Relaxed structures from a DFT study of gaseous RhCl2Br; name: bromodichlororhodium

They can include metastable forms and fragments. An ion may have rearranged or come apart. Learned potentials proposed many of the starting structures.

The neutral form of RhCl2Br (1 Br, 2 Cl and 1 Rh atoms, singlet), relaxed in ωB97X-D3(BJ):
4
pbc="F F F"
Rh -0.199 -0.235 -0.627
Cl 0.602 -1.791 0.635
Cl -1.82 0.646 0.491
Br 1.418 1.38 -0.499

The cation of RhCl2Br (1 Br, 2 Cl and 1 Rh atoms, charge +1, quartet), relaxed in ωB97X-D3(BJ):
4
pbc="F F F"
Rh -0.216 -0.204 0.068
Cl 0.874 -1.997 0.418
Cl -2.021 0.918 -0.039
Br 1.363 1.283 -0.447

The anion of RhCl2Br (1 Br, 2 Cl and 1 Rh atoms, charge -1, quartet), relaxed in ωB97X-D3(BJ):
4
pbc="F F F"
Rh -0.025 -0.024 0.015
Cl 0.636 -2.183 0.618
Cl -2.253 0.644 0.251
Br 1.642 1.563 -0.885
